Relaxed surfaces of MnSn (P6/mmm)

Miller indices refer to the conventional cell with roughly a = 5.4 Å, c = 4.5 Å. A slab's termination, or an adsorbate's site, needn't be the most stable one. Unless it was free, the lattice is the bulk crystal's, which may come from another functional.

A (0001) slab (18 Mn and 18 Sn atoms), relaxed in r2SCAN with the first 12 atoms held:
36
Lattice="5.5407 0 0 0 9.5396 0 0 0 25.6772" pbc="T T F"
Mn 2.77 0.009 11.699
Mn 1.393 2.382 11.699
Mn 4.148 2.382 11.699
Sn 2.77 4.725 11.699
Mn 0 4.779 11.699
Mn 1.377 7.151 11.699
Mn 4.163 7.151 11.699
Sn 0 9.494 11.699
Sn 2.77 1.638 13.978
Sn 0 3.174 13.978
Sn 0 6.407 13.978
Sn 2.77 7.944 13.978
Sn 2.77 4.739 6.649
Sn 0 9.509 6.649
Mn 2.77 0.03 7.078
Mn 1.364 2.396 7.05
Mn 4.177 2.396 7.05
Mn 0 4.799 7.078
Mn 1.407 7.166 7.05
Mn 4.134 7.166 7.05
Sn 2.77 1.635 9.422
Sn 0 3.167 9.439
Sn 0 6.405 9.422
Sn 2.77 7.937 9.439
Mn 2.77 0.032 16.262
Mn 1.391 2.357 16.279
Mn 4.15 2.357 16.279
Mn 0 4.802 16.262
Mn 1.38 7.127 16.279
Mn 4.161 7.127 16.279
Sn 2.77 4.714 16.352
Sn 0 9.484 16.352
Sn 0 3.229 18.588
Sn 2.77 7.999 18.588
Sn 2.77 1.64 18.677
Sn 0 6.41 18.677

A (10-10) slab (12 Mn and 12 Sn atoms, net moment 1.4 μB), relaxed in r2SCAN with the first 12 atoms held:
24
Lattice="4.5589 0 0 0 5.5407 0 0 0 31.8089" pbc="T T F"
Sn 0 0 11.91
Mn 0 2.77 11.964
Sn 2.279 2.77 13.593
Mn 0 1.393 14.337
Mn 0 4.148 14.337
Sn 2.279 0 15.129
Mn 0 0 16.734
Sn 0 2.77 16.68
Sn 2.279 0 18.362
Mn 0 1.377 19.106
Mn 0 4.163 19.106
Sn 2.279 2.77 19.899
Mn 0 0 7.097
Sn 0 2.77 7.126
Sn 2.279 0 8.663
Mn 0 1.394 9.54
Mn 0 4.147 9.54
Sn 2.279 2.77 10.31
Sn 0 0 21.421
Mn 0 2.77 21.538
Sn 2.279 2.77 23.239
Mn 0 1.341 23.876
Mn 0 4.2 23.876
Sn 2.279 0 24.633

A (20-21) slab (30 Mn and 30 Sn atoms), relaxed in r2SCAN with the first 16 atoms held:
60
Lattice="10.6693 0 0 -2.8774 10.6501 0 0 0 23.4458" pbc="T T F"
Sn 1.948 3.37 9.944
Sn 0.509 8.695 9.944
Sn 3.387 0.941 11.381
Sn 1.948 6.266 11.381
Mn 0.723 1.604 11.718
Mn 6.05 1.61 11.706
Sn 5.335 4.232 11.693
Mn 0 4.281 11.718
Mn -0.715 6.929 11.718
Mn 4.611 6.935 11.706
Mn -1.439 9.606 11.718
Sn 3.896 9.557 11.693
Sn 8.721 2.317 12.065
Sn 7.283 7.642 12.065
Sn 8.721 5.213 13.502
Sn 7.283 10.538 13.502
Sn 0.393 3.671 7.146
Sn -1.046 8.996 7.146
Mn 3.126 3.703 7.368
Mn 1.687 9.028 7.368
Sn 3.754 1.028 7.464
Mn 9.249 1.167 7.496
Mn 8.414 3.768 7.508
Sn 2.315 6.353 7.464
Mn 7.811 6.492 7.496
Mn 6.975 9.093 7.508
Sn 5.753 4.477 7.643
Sn 4.315 9.802 7.643
Sn 7.199 2.018 9.213
Sn 5.76 7.343 9.213
Sn 0.239 0.029 9.447
Sn -1.199 5.354 9.447
Mn 5.319 0.018 9.577
Mn 4.592 2.684 9.592
Mn 9.919 2.655 9.594
Mn 3.88 5.343 9.577
Mn 3.154 8.009 9.592
Mn 8.48 7.98 9.594
Mn 2.198 0.555 13.791
Sn 1.359 3.158 13.848
Mn 0.76 5.88 13.791
Sn -0.08 8.483 13.848
Mn 7.497 0.518 13.851
Mn 6.785 3.228 13.856
Mn 6.058 5.844 13.851
Mn 5.346 8.553 13.856
Sn 4.892 1.274 14.248
Sn 3.453 6.599 14.248
Sn 4.936 4.118 15.847
Sn 3.497 9.443 15.847
Mn 2.198 4.728 15.938
Mn 0.759 10.053 15.938
Sn 8.215 2.101 16.009
Mn 2.85 2.182 15.96
Sn 6.776 7.426 16.009
Mn 1.411 7.507 15.96
Mn 7.593 4.825 16.077
Mn 6.154 10.15 16.077
Sn 1.013 0.012 16.304
Sn -0.425 5.337 16.304

A (30-31) slab (42 Mn and 42 Sn atoms), relaxed in r2SCAN with the first 36 atoms held:
84
Lattice="11.0319 0 0 2.7828 14.4916 0 0 0 24.1211" pbc="T T F"
Mn 2.759 8.608 10.168
Sn 5.477 8.613 10.155
Mn 8.275 8.608 10.168
Sn 10.993 8.613 10.155
Mn 1.36 3.509 10.934
Mn 4.133 3.509 10.934
Mn 6.876 3.509 10.934
Mn 9.649 3.509 10.934
Sn 2.745 5.927 10.927
Sn 8.261 5.927 10.927
Sn 5.541 1.087 10.952
Sn 11.057 1.087 10.952
Mn 2.759 12.91 11.675
Sn 5.477 12.915 11.662
Mn 8.275 12.91 11.675
Sn 10.993 12.915 11.662
Mn 4.133 7.811 12.441
Mn 6.876 7.811 12.441
Mn 9.649 7.811 12.441
Mn 12.392 7.811 12.441
Sn 2.745 10.229 12.434
Sn 8.261 10.229 12.434
Sn 5.541 5.39 12.459
Sn 11.057 5.39 12.459
Sn 2.694 2.726 13.169
Mn 5.492 2.721 13.183
Sn 8.21 2.726 13.169
Mn 11.008 2.721 13.183
Sn 5.478 0.04 13.941
Sn 10.994 0.04 13.941
Mn 4.133 12.114 13.949
Mn 6.876 12.114 13.949
Mn 9.649 12.114 13.949
Mn 12.392 12.114 13.949
Sn 5.541 9.692 13.967
Sn 11.057 9.692 13.967
Sn 0.018 0.032 7.15
Mn 2.764 0.013 7.113
Sn 5.534 0.032 7.15
Mn 8.28 0.013 7.113
Sn 5.595 11.859 7.695
Sn 11.111 11.859 7.695
Sn 3.476 6.949 7.948
Sn 8.992 6.949 7.948
Mn 7.009 9.343 7.934
Mn 12.525 9.343 7.934
Mn 4.219 9.495 7.941
Mn 9.735 9.495 7.941
Mn 2.718 4.388 8.557
Sn 5.492 4.404 8.629
Mn 8.233 4.388 8.557
Sn 11.008 4.404 8.629
Sn 2.738 1.714 9.242
Sn 8.254 1.714 9.242
Sn 2.851 11.348 9.388
Sn 8.367 11.348 9.388
Mn 4.179 13.729 9.42
Mn 6.92 13.73 9.426
Mn 9.694 13.729 9.42
Mn 12.436 13.73 9.426
Mn 5.462 7.003 14.66
Mn 10.978 7.003 14.66
Sn 2.673 7.145 14.696
Sn 8.189 7.145 14.696
Mn 1.397 1.911 15.479
Mn 4.014 1.915 15.488
Mn 6.913 1.911 15.479
Mn 9.53 1.915 15.488
Sn 5.455 4.32 15.521
Sn 10.971 4.32 15.521
Sn 5.502 13.913 15.667
Sn 11.018 13.913 15.667
Mn 5.484 11.261 16.322
Mn 11 11.261 16.322
Sn 2.694 11.399 16.258
Sn 8.21 11.399 16.258
Mn 3.966 6.285 16.939
Mn 9.482 6.285 16.939
Mn 1.331 6.317 16.963
Mn 6.847 6.317 16.963
Sn 5.24 8.661 16.971
Sn 10.756 8.661 16.971
Sn 2.684 3.846 17.055
Sn 8.2 3.846 17.055

A (0001) slab (36 Mn and 36 Sn atoms, net moment 1.1 μB), relaxed in r2SCAN:
72
Lattice="5.5407 0 0 0 19.0792 0 0 0 27.9567" pbc="T T F"
Sn 2.77 12.156 6.996
Sn 0 13.608 7.149
Sn 0 16.624 7.087
Sn 2.77 18.113 7.107
Sn 2.77 5.441 8.939
Sn 0 10.23 9.094
Sn 0 0.666 9.167
Mn 2.77 0.749 9.331
Mn 1.372 3.089 9.329
Mn 4.168 3.089 9.329
Mn 0 5.507 9.349
Mn 1.412 7.871 9.269
Mn 4.128 7.871 9.269
Mn 2.77 10.319 9.277
Mn 1.386 12.639 9.446
Mn 4.154 12.639 9.446
Sn 2.77 14.948 9.372
Mn 0 15.076 9.52
Mn 1.381 17.365 9.467
Mn 4.16 17.365 9.467
Sn 2.77 2.319 11.683
Sn 0 3.89 11.691
Sn 0 7.151 11.656
Sn 2.77 8.681 11.655
Sn 2.77 11.894 11.724
Sn 0 13.426 11.744
Sn 2.77 18.226 11.736
Sn 0 16.659 11.779
Sn 2.77 5.445 13.937
Mn 0 5.495 13.929
Mn 1.383 7.882 13.934
Mn 4.158 7.882 13.934
Sn 0 0.677 14.005
Mn 2.77 0.723 13.997
Mn 1.395 3.103 13.956
Mn 4.145 3.103 13.956
Sn 0 10.216 13.952
Mn 2.77 10.263 13.959
Mn 1.395 12.643 14.001
Mn 4.145 12.643 14.001
Mn 0 15.034 14.027
Sn 2.77 14.985 14.02
Mn 1.383 17.421 14.023
Mn 4.158 17.421 14.023
Sn 2.77 2.354 16.232
Sn 0 3.886 16.212
Sn 0 7.119 16.177
Sn 2.77 8.686 16.22
Sn 2.77 11.859 16.273
Sn 0 13.43 16.265
Sn 0 16.69 16.301
Sn 2.77 18.22 16.302
Mn 0 5.536 18.436
Mn 1.386 3.1 18.511
Mn 4.154 3.1 18.511
Mn 1.381 7.825 18.49
Mn 4.16 7.825 18.49
Sn 2.77 5.408 18.585
Mn 2.77 10.289 18.626
Mn 1.372 12.628 18.628
Mn 4.168 12.628 18.628
Mn 0 15.046 18.608
Mn 2.77 0.78 18.679
Mn 1.412 17.411 18.688
Mn 4.128 17.411 18.688
Sn 0 10.205 18.789
Sn 0 0.69 18.863
Sn 2.77 14.981 19.018
Sn 0 4.069 20.808
Sn 2.77 8.573 20.85
Sn 0 7.085 20.869
Sn 2.77 2.617 20.96
